Relaxed crystal structures

Au2SnMoS6 (P21/m), relaxed in r2SCAN+rVV10:
{"group": "P2_1/m", "cell": {"a": 6.032, "b": 3.607, "c": 19.116, "beta": 90.64}, "sites": [["Au", "2e", 0.0331, 0.25, 0.2034], ["Au", "2e", 0.3446, 0.25, 0.8077], ["Sn", "2e", 0.749, 0.25, 0.4978], ["Mo", "2e", 0.803, 0.25, 0.9961], ["S", "2e", 0.0752, 0.25, 0.7173], ["S", "2e", 0.0872, 0.25, 0.4222], ["S", "2e", 0.0914, 0.25, 0.0797], ["S", "2e", 0.4092, 0.25, 0.9368], ["S", "2e", 0.4177, 0.25, 0.2355], ["S", "2e", 0.4229, 0.25, 0.5798]]}

Au2SnMoS6 (Pm), relaxed in r2SCAN+rVV10:
{"group": "Pm", "cell": {"a": 5.914, "b": 3.439, "c": 21.413, "beta": 85.52}, "sites": [["Mo", "1a", 0, 0, 0], ["Mo", "1b", 0.5001, 0.5, 0.0012], ["S", "1a", 0.3127, 0, 0.0704], ["S", "1a", 0.3554, 0, 0.9316], ["S", "1b", 0.8152, 0.5, 0.0698], ["S", "1b", 0.851, 0.5, 0.9305], ["S", "1a", -0.0615, 0, 0.2123], ["S", "1b", 0.4372, 0.5, 0.2127], ["Sn", "1a", 0.2512, 0, 0.2852], ["Sn", "1b", 0.7514, 0.5, 0.2845], ["S", "1a", 0.5662, 0, 0.3573], ["S", "1b", 0.0634, 0.5, 0.3571], ["S", "1a", 0.1625, 0, 0.4919], ["Au", "1b", 0.3207, 0.5, 0.5501], ["S", "1a", 0.4785, 0, 0.6086], ["Au", "1a", -0.1793, 0, 0.5502], ["Au", "1a", 0.0999, 0, 0.7471], ["S", "1b", -0.0579, 0.5, 0.6885], ["S", "1b", 0.2582, 0.5, 0.8051], ["Au", "1b", 0.6007, 0.5, 0.7473]]}

Au2SnMoS6 (Imm2), relaxed in r2SCAN+rVV10:
{"group": "Imm2", "cell": {"a": 8.108, "b": 7.786, "c": 9.672}, "sites": [["Mo", "2a", 0, 0, 0], ["Sn", "2a", 0, 0, 0.3249], ["S", "4c", 0.2192, 0, 0.1392], ["S", "4d", 0, 0.2724, 0.4236], ["Au", "4d", 0, 0.2062, 0.6556], ["S", "4d", 0, 0.2459, 0.8896]]}

Au2SnMoS6 (P1), relaxed in r2SCAN+rVV10:
{"group": "P1", "cell": {"a": 6.344, "b": 10.824, "c": 26.499, "alpha": 85.45, "beta": 89.9, "gamma": 89.96}, "sites": [["Mo", "1a", 0, 0, 0], ["Mo", "1a", 0.5013, -0.0003, -0.0001], ["Mo", "1a", 0.0009, 0.4994, -0.0007], ["Mo", "1a", 0.5007, 0.5003, -0.0006], ["Mo", "1a", 0.251, 0.2493, 0.0003], ["Mo", "1a", 0.7497, 0.2502, 0.0003], ["Mo", "1a", 0.2508, 0.7502, -0.001], ["Mo", "1a", 0.7511, 0.75, -0.0009], ["S", "1a", 0.0001, 0.1557, 0.0595], ["S", "1a", 0.5007, 0.1545, 0.0593], ["S", "1a", 0.0012, 0.6553, 0.0581], ["S", "1a", 0.5006, 0.6565, 0.0582], ["S", "1a", 0.2506, 0.406, 0.059], ["S", "1a", 0.7491, 0.4069, 0.0588], ["S", "1a", 0.2494, 0.9048, 0.0588], ["S", "1a", 0.7505, 0.9042, 0.0591], ["S", "1a", -0.0009, 0.1788, 0.9417], ["S", "1a", 0.5014, 0.1784, 0.9407], ["S", "1a", 0.0013, 0.6779, 0.94], ["S", "1a", 0.5013, 0.6787, 0.9395], ["S", "1a", 0.2522, 0.4265, 0.9408], ["S", "1a", 0.7508, 0.4278, 0.9401], ["S", "1a", 0.2519, 0.9304, 0.9407], ["S", "1a", 0.7513, 0.9293, 0.9402], ["Sn", "1a", 0.0778, 0.1906, 0.2413], ["Sn", "1a", 0.0778, 0.5238, 0.243], ["Sn", "1a", 0.0778, 0.8574, 0.2419], ["Sn", "1a", 0.5781, 0.0231, 0.2419], ["Sn", "1a", 0.578, 0.3581, 0.2423], ["Sn", "1a", 0.5774, 0.6908, 0.243], ["S", "1a", 0.9095, 0.0341, 0.1857], ["S", "1a", 0.9121, 0.3698, 0.1863], ["S", "1a", 0.9109, 0.7012, 0.1871], ["S", "1a", 0.4108, 0.202, 0.1865], ["S", "1a", 0.4108, 0.5348, 0.1868], ["S", "1a", 0.4136, 0.8669, 0.1862], ["S", "1a", 0.2429, 0.0111, 0.2972], ["S", "1a", 0.2437, 0.3461, 0.2983], ["S", "1a", 0.2449, 0.6799, 0.2986], ["S", "1a", 0.7481, 0.1808, 0.2969], ["S", "1a", 0.743, 0.5135, 0.2987], ["S", "1a", 0.7437, 0.8474, 0.2986], ["Au", "1a", 0.1072, 0.5167, 0.463], ["Sn", "1a", 0.1513, 0.1905, 0.4509], ["Sn", "1a", 1.0591, 0.8465, 0.4709], ["Au", "1a", 0.6021, 0.0216, 0.4576], ["Au", "1a", 0.6151, 0.368, 0.468], ["Au", "1a", 0.5992, 0.6645, 0.4577], ["S", "1a", 0.2972, 0.0112, 0.5093], ["S", "1a", 0.9185, 0.0255, 0.4107], ["S", "1a", 0.2943, 0.3529, 0.5089], ["S", "1a", 0.2932, 0.667, 0.5048], ["S", "1a", 0.9186, 0.3687, 0.4204], ["S", "1a", 0.9205, 0.6778, 0.4161], ["S", "1a", 0.4417, 0.1619, 0.3953], ["S", "1a", 0.7489, 0.8833, 0.5205], ["Au", "1a", 0.102, 0.2331, 0.6384], ["Au", "1a", 0.1007, 0.5627, 0.6415], ["Au", "1a", 0.098, 0.8989, 0.6389], ["Au", "1a", 0.6011, 0.068, 0.6359], ["Au", "1a", 0.6, 0.3995, 0.6395], ["Au", "1a", 0.5939, 0.7292, 0.6428], ["S", "1a", 0.2828, 0.0583, 0.6773], ["S", "1a", 0.2826, 0.3886, 0.681], ["S", "1a", 0.272, 0.7249, 0.682], ["S", "1a", 0.9243, 0.0765, 0.5967], ["S", "1a", 0.9187, 0.4083, 0.5989], ["S", "1a", 0.9154, 0.7344, 0.6028], ["Au", "1a", 0.941, 0.0374, 0.7843], ["Au", "1a", 0.9391, 0.3708, 0.7844], ["Au", "1a", 0.9305, 0.7043, 0.7853], ["Au", "1a", 0.4461, 0.204, 0.7809], ["Au", "1a", 0.4313, 0.5376, 0.7868], ["Au", "1a", 0.4338, 0.871, 0.7861], ["S", "1a", 0.1296, 0.1967, 0.8221], ["S", "1a", 0.1087, 0.5307, 0.8261], ["S", "1a", 0.112, 0.8615, 0.8258], ["S", "1a", 0.7691, 0.212, 0.7421], ["S", "1a", 0.7503, 0.5444, 0.7458], ["S", "1a", 0.7528, 0.8799, 0.7451]]}

Au2SnS4 (P-1), no spin, relaxed in r2SCAN+rVV10:
{"group": "P-1", "cell": {"a": 6.447, "b": 10.59, "c": 5.65, "alpha": 73.08, "beta": 76.19, "gamma": 88.33}, "sites": [["Sn", "2i", 0.0633, 0.1773, 0.9206], ["Au", "1c", 0, 0.5, 0], ["Au", "1d", 0.5, 0, 0], ["Au", "2i", 0.5073, 0.3459, 0.0118], ["S", "2i", 0.1448, 0.9669, 0.243], ["S", "2i", 0.1481, 0.3059, 0.2088], ["S", "2i", 0.1444, 0.62, 0.22], ["S", "2i", 0.4031, 0.1549, 0.649]]}

Au2SnMoS6 (P1), relaxed in r2SCAN+rVV10:
{"group": "P1", "cell": {"a": 6.354, "b": 10.794, "c": 26.191, "alpha": 87.64, "beta": 88.41, "gamma": 89.97}, "sites": [["Mo", "1a", 0, 0, 0], ["Mo", "1a", 0.4999, 0.0008, 0], ["Mo", "1a", 0.0013, 0.5007, -0.0013], ["Mo", "1a", 0.5004, 0.5006, -0.0011], ["Mo", "1a", 0.2516, 0.2503, -0.001], ["Mo", "1a", 0.7518, 0.2506, -0.001], ["Mo", "1a", 0.2523, 0.751, -0.0002], ["Mo", "1a", 0.7509, 0.75, -0.0001], ["S", "1a", -0.0055, 0.1624, 0.0593], ["S", "1a", 0.4955, 0.1631, 0.0591], ["S", "1a", -0.0038, 0.6609, 0.0592], ["S", "1a", 0.4944, 0.6605, 0.0595], ["S", "1a", 0.2435, 0.4113, 0.0585], ["S", "1a", 0.744, 0.4125, 0.0586], ["S", "1a", 0.243, 0.9122, 0.0598], ["S", "1a", 0.7427, 0.9108, 0.0599], ["S", "1a", 0.0087, 0.1717, 0.9399], ["S", "1a", 0.5086, 0.1729, 0.9392], ["S", "1a", 0.0098, 0.6757, 0.94], ["S", "1a", 0.5082, 0.6746, 0.9394], ["S", "1a", 0.2577, 0.4235, 0.9387], ["S", "1a", 0.7575, 0.4237, 0.9391], ["S", "1a", 0.2575, 0.9241, 0.9399], ["S", "1a", 0.755, 0.9234, 0.9409], ["Sn", "1a", 0.9799, 0.1417, 0.2467], ["Sn", "1a", 0.9783, 0.4754, 0.2423], ["Sn", "1a", 0.9784, 0.8086, 0.2423], ["Sn", "1a", 0.4789, -0.0247, 0.2452], ["Sn", "1a", 0.4788, 0.3084, 0.2452], ["Sn", "1a", 0.4786, 0.6418, 0.2437], ["S", "1a", 0.819, -0.0158, 0.1885], ["S", "1a", 0.8188, 0.3108, 0.1885], ["S", "1a", 0.8127, 0.6476, 0.1861], ["S", "1a", 0.3169, 0.1474, 0.1892], ["S", "1a", 0.3215, 0.4799, 0.1873], ["S", "1a", 0.3216, 0.8151, 0.1874], ["S", "1a", 0.1402, -0.0327, 0.3014], ["S", "1a", 0.1402, 0.3054, 0.3014], ["S", "1a", 0.1325, 0.6364, 0.2981], ["S", "1a", 0.6381, 0.1362, 0.3023], ["S", "1a", 0.6422, 0.4702, 0.3002], ["S", "1a", 0.6429, 0.8024, 0.3001], ["Au", "1a", 0.0588, 0.138, 0.481], ["Sn", "1a", 0.0732, 0.4783, 0.4755], ["Sn", "1a", 0.0801, 0.7986, 0.4757], ["Au", "1a", 0.5635, -0.019, 0.4827], ["Au", "1a", 0.5589, 0.2949, 0.483], ["Au", "1a", 0.5395, 0.6346, 0.5121], ["S", "1a", 0.2412, -0.0253, 0.5249], ["S", "1a", 0.8772, -0.0161, 0.4371], ["S", "1a", 0.2367, 0.2937, 0.5252], ["S", "1a", 0.194, 0.6317, 0.5425], ["S", "1a", 0.8723, 0.2999, 0.4373], ["S", "1a", 0.8084, 0.6426, 0.4517], ["S", "1a", 0.3324, 0.5467, 0.4084], ["S", "1a", 0.3176, 0.7396, 0.4046], ["Au", "1a", 0.8974, -0.0422, 0.6357], ["Au", "1a", 0.8953, 0.2898, 0.6363], ["Au", "1a", 0.8878, 0.6236, 0.6371], ["Au", "1a", 0.3984, 0.1244, 0.6346], ["Au", "1a", 0.388, 0.4527, 0.6379], ["Au", "1a", 0.3911, 0.794, 0.6364], ["S", "1a", 0.0761, 0.1198, 0.6767], ["S", "1a", 0.0627, 0.4526, 0.6788], ["S", "1a", 0.0667, 0.7864, 0.6777], ["S", "1a", 0.7243, 0.1283, 0.5937], ["S", "1a", 0.7126, 0.4593, 0.5961], ["S", "1a", 0.7168, 0.7961, 0.5951], ["Au", "1a", 0.7172, 0.1093, 0.782], ["Au", "1a", 0.7077, 0.4425, 0.7829], ["Au", "1a", 0.7165, 0.7758, 0.7823], ["Au", "1a", 0.223, -0.057, 0.7787], ["Au", "1a", 0.2099, 0.2759, 0.7837], ["Au", "1a", 0.209, 0.6088, 0.7844], ["S", "1a", 0.9024, -0.0611, 0.8204], ["S", "1a", 0.8841, 0.273, 0.8238], ["S", "1a", 0.8828, 0.6034, 0.8242], ["S", "1a", 0.5498, -0.0533, 0.7395], ["S", "1a", 0.5333, 0.279, 0.7425], ["S", "1a", 0.5318, 0.6143, 0.7429]]}

Au2SnMoS6 (P1), relaxed in r2SCAN+rVV10:
{"group": "P1", "cell": {"a": 6.332, "b": 10.876, "c": 26.798, "alpha": 85.59, "beta": 91.45, "gamma": 89.95}, "sites": [["Mo", "1a", 0, 0, 0], ["Mo", "1a", 0.4989, 0.0011, 0], ["Mo", "1a", -0.0003, 0.5012, -0.0014], ["Mo", "1a", 0.5001, 0.5009, -0.0013], ["Mo", "1a", 0.2499, 0.2511, -0.0011], ["Mo", "1a", 0.75, 0.2503, -0.0012], ["Mo", "1a", 0.2507, 0.7505, -0.0002], ["Mo", "1a", 0.7493, 0.7509, -0.0001], ["S", "1a", 0.0067, 0.1573, 0.0579], ["S", "1a", 0.5053, 0.1581, 0.0578], ["S", "1a", 0.0055, 0.6556, 0.058], ["S", "1a", 0.5068, 0.6551, 0.0581], ["S", "1a", 0.2562, 0.4076, 0.057], ["S", "1a", 0.7567, 0.4061, 0.0569], ["S", "1a", 0.2564, 0.9056, 0.0584], ["S", "1a", 0.7557, 0.907, 0.0585], ["S", "1a", -0.0053, 0.1762, 0.9412], ["S", "1a", 0.4933, 0.1779, 0.9404], ["S", "1a", -0.0056, 0.6811, 0.9414], ["S", "1a", 0.494, 0.6798, 0.9406], ["S", "1a", 0.2434, 0.4291, 0.9398], ["S", "1a", 0.7435, 0.4284, 0.9401], ["S", "1a", 0.244, 0.9285, 0.9413], ["S", "1a", 0.7413, 0.9289, 0.9419], ["Sn", "1a", 0.4011, 0.1158, 0.2395], ["Sn", "1a", 0.4017, 0.4494, 0.2374], ["Sn", "1a", 0.4019, 0.7814, 0.2407], ["Sn", "1a", 0.9, 0.949, 0.2402], ["Sn", "1a", 0.9011, 0.2822, 0.2378], ["Sn", "1a", 0.9017, 0.6159, 0.239], ["S", "1a", 0.2277, 0.9589, 0.1856], ["S", "1a", 0.2287, 0.2909, 0.1829], ["S", "1a", 0.2302, 0.6287, 0.1836], ["S", "1a", 0.7277, 0.1245, 0.1838], ["S", "1a", 0.73, 0.4611, 0.1832], ["S", "1a", 0.7272, 0.7928, 0.1849], ["S", "1a", 0.5745, 0.9387, 0.2954], ["S", "1a", 0.5732, 0.2727, 0.2932], ["S", "1a", 0.5748, 0.6026, 0.2947], ["S", "1a", 1.0706, 0.1078, 0.2944], ["S", "1a", 1.079, 0.4384, 0.2926], ["S", "1a", 1.072, 0.7693, 0.2951], ["Sn", "1a", 0.0976, 0.2111, 0.4466], ["Sn", "1a", 0.1041, 0.8172, 0.4772], ["Au", "1a", 0.2367, 0.4736, 0.5274], ["Au", "1a", 0.8509, 0.5529, 0.4286], ["Au", "1a", 0.5882, 0.3189, 0.4584], ["Au", "1a", 0.5205, 0.7134, 0.5011], ["S", "1a", 0.3229, 0.2754, 0.5148], ["S", "1a", 0.8518, 0.3576, 0.4007], ["S", "1a", 0.2198, 0.6726, 0.5487], ["S", "1a", 0.7661, 0.7538, 0.4402], ["S", "1a", 0.3677, 0.075, 0.4142], ["S", "1a", 0.2098, 0.9215, 0.3958], ["S", "1a", 0.8448, 0.0743, 0.4882], ["S", "1a", 1.0771, 0.9812, 0.5327], ["Au", "1a", 0.8693, 0.9865, 0.6449], ["Au", "1a", 0.8764, 0.3196, 0.6428], ["Au", "1a", 0.8691, 0.6528, 0.6435], ["Au", "1a", 0.3721, 0.1543, 0.6447], ["Au", "1a", 0.3749, 0.4816, 0.6412], ["Au", "1a", 0.3644, 0.82, 0.6472], ["S", "1a", 0.0549, 0.1458, 0.6843], ["S", "1a", 0.0599, 0.479, 0.6824], ["S", "1a", 0.0448, 0.8109, 0.686], ["S", "1a", 0.6882, 0.1605, 0.6045], ["S", "1a", 0.6953, 0.4929, 0.6016], ["S", "1a", 0.6779, 0.8282, 0.6059], ["Au", "1a", 0.7221, 0.1257, 0.7871], ["Au", "1a", 0.7167, 0.4591, 0.7859], ["Au", "1a", 0.7214, 0.7919, 0.7874], ["Au", "1a", 0.2247, 0.9592, 0.7857], ["Au", "1a", 0.2187, 0.2929, 0.787], ["Au", "1a", 0.2179, 0.6246, 0.7875], ["S", "1a", 0.9107, 0.9515, 0.826], ["S", "1a", 0.9011, 0.2874, 0.8264], ["S", "1a", 0.9, 0.6151, 0.8267], ["S", "1a", 0.5424, 0.9664, 0.7468], ["S", "1a", 0.5344, 0.2985, 0.7468], ["S", "1a", 0.5331, 0.6347, 0.7472]]}

Au2SnMoS6 (P1), relaxed in r2SCAN+rVV10:
{"group": "P1", "cell": {"a": 6.353, "b": 10.806, "c": 25.893, "alpha": 87.95, "beta": 88.02, "gamma": 90.02}, "sites": [["Mo", "1a", 0.095, 0.493, 0.236], ["Mo", "1a", 0.5945, 0.4921, 0.2359], ["Mo", "1a", 0.0943, 0.9926, 0.2357], ["Mo", "1a", 0.5953, 0.9932, 0.2357], ["Mo", "1a", 0.3439, 0.2422, 0.2357], ["Mo", "1a", 0.8445, 0.2429, 0.2362], ["Mo", "1a", 0.3445, 0.743, 0.236], ["Mo", "1a", 0.8447, 0.7429, 0.2354], ["S", "1a", 0.085, 0.6555, 0.2964], ["S", "1a", 0.5877, 0.6548, 0.2958], ["S", "1a", 0.086, 0.1542, 0.2966], ["S", "1a", 0.5855, 0.1547, 0.2966], ["S", "1a", 0.3357, 0.4032, 0.296], ["S", "1a", 0.8361, 0.4052, 0.2967], ["S", "1a", 0.3364, 0.9059, 0.296], ["S", "1a", 0.8359, 0.9043, 0.2963], ["S", "1a", 0.1034, 0.6654, 0.1754], ["S", "1a", 0.6019, 0.6643, 0.1754], ["S", "1a", 0.1015, 0.1646, 0.1755], ["S", "1a", 0.6033, 0.1659, 0.1755], ["S", "1a", 0.3528, 0.4149, 0.1752], ["S", "1a", 0.8544, 0.4151, 0.1757], ["S", "1a", 0.3543, 0.9153, 0.1754], ["S", "1a", 0.8532, 0.9153, 0.1749], ["Sn", "1a", 0.8854, 0.9265, 0.9872], ["Sn", "1a", 0.8853, 0.2597, 0.9878], ["Sn", "1a", 0.8854, 0.5931, 0.9878], ["Sn", "1a", 0.3852, 0.093, 0.9889], ["Sn", "1a", 0.3853, 0.4264, 0.9883], ["Sn", "1a", 0.3851, 0.7596, 0.989], ["S", "1a", 0.5568, 0.9312, 0.9311], ["S", "1a", 0.5583, 0.2641, 0.931], ["S", "1a", 0.5581, 0.5985, 0.9311], ["S", "1a", 0.0633, 0.0985, 0.9312], ["S", "1a", 0.0618, 0.4312, 0.9312], ["S", "1a", 0.0635, 0.7641, 0.9312], ["S", "1a", 0.2072, 0.9215, 0.0454], ["S", "1a", 0.2101, 0.2556, 0.0454], ["S", "1a", 0.2097, 0.5873, 0.0455], ["S", "1a", 0.7121, 0.0874, 0.0448], ["S", "1a", 0.7098, 0.4215, 0.0448], ["S", "1a", 0.7124, 0.7556, 0.0448], ["Au", "1a", 0.1065, 0.1365, 0.4811], ["Sn", "1a", 0.1245, 0.4769, 0.4757], ["Sn", "1a", 0.1194, 0.7971, 0.4759], ["Au", "1a", 0.6067, 0.9796, 0.4826], ["Au", "1a", 0.6099, 0.2931, 0.4824], ["Au", "1a", 0.5828, 0.6336, 0.5123], ["S", "1a", 0.2839, 0.9727, 0.5256], ["S", "1a", 0.9226, 0.9831, 0.4367], ["S", "1a", 0.2869, 0.292, 0.5254], ["S", "1a", 0.2373, 0.631, 0.5434], ["S", "1a", 0.9258, 0.2981, 0.4365], ["S", "1a", 0.854, 0.6379, 0.4515], ["S", "1a", 0.3653, 0.5488, 0.4043], ["S", "1a", 0.3729, 0.7412, 0.4067], ["Au", "1a", 0.9374, 0.9569, 0.6377], ["Au", "1a", 0.9374, 0.2889, 0.6377], ["Au", "1a", 0.9295, 0.6228, 0.6387], ["Au", "1a", 0.439, 0.123, 0.6365], ["Au", "1a", 0.4313, 0.4518, 0.6386], ["Au", "1a", 0.4311, 0.7938, 0.6386], ["S", "1a", 0.1153, 0.1194, 0.679], ["S", "1a", 0.1052, 0.4524, 0.6802], ["S", "1a", 0.1051, 0.7863, 0.6803], ["S", "1a", 0.7661, 0.1265, 0.5951], ["S", "1a", 0.7578, 0.4579, 0.5967], ["S", "1a", 0.7577, 0.7949, 0.5968], ["Au", "1a", 0.7515, 0.1103, 0.7852], ["Au", "1a", 0.7508, 0.4437, 0.7854], ["Au", "1a", 0.7507, 0.777, 0.7855], ["Au", "1a", 0.2518, 0.9437, 0.7854], ["Au", "1a", 0.252, 0.2769, 0.7853], ["Au", "1a", 0.2509, 0.6103, 0.786], ["S", "1a", 0.9259, 0.9402, 0.8261], ["S", "1a", 0.9262, 0.2735, 0.826], ["S", "1a", 0.9247, 0.6068, 0.8264], ["S", "1a", 0.5769, 0.9471, 0.7441], ["S", "1a", 0.5772, 0.2805, 0.744], ["S", "1a", 0.5754, 0.6138, 0.7445]]}

Au2SnMoS6 (P-1), relaxed in r2SCAN+rVV10:
{"group": "P-1", "cell": {"a": 7.018, "b": 8.528, "c": 14.926, "alpha": 94.88, "beta": 101.49, "gamma": 100.48}, "sites": [["Au", "2i", 0.1517, 0.3527, 0.3507], ["Au", "2i", 0.16, 0.971, 0.5898], ["Au", "2i", 0.3442, 0.0263, 0.4096], ["Au", "2i", 0.3466, 0.6453, 0.6488], ["Sn", "2i", 0.0713, 0.2879, 0.7686], ["Sn", "2i", 0.4265, 0.6882, 0.2364], ["Mo", "2i", 0.1992, 0.9288, 0.071], ["Mo", "2i", 0.3672, 0.0755, 0.9429], ["S", "2i", 0.0304, 0.0121, 0.8219], ["S", "2i", 0.0664, 0.6975, 0.5483], ["S", "2i", 0.1135, 0.6406, 0.1101], ["S", "2i", 0.1302, 0.5997, 0.751], ["S", "2i", 0.1665, 0.181, 0.0346], ["S", "2i", 0.2444, 0.7557, 0.3584], ["S", "2i", 0.2516, 0.2426, 0.6401], ["S", "2i", 0.3296, 0.7975, 0.9564], ["S", "2i", 0.3667, 0.3874, 0.2471], ["S", "2i", 0.3937, 0.3562, 0.8885], ["S", "2i", 0.4326, 0.2994, 0.4513], ["S", "2i", 0.4746, 0.9917, 0.189]]}
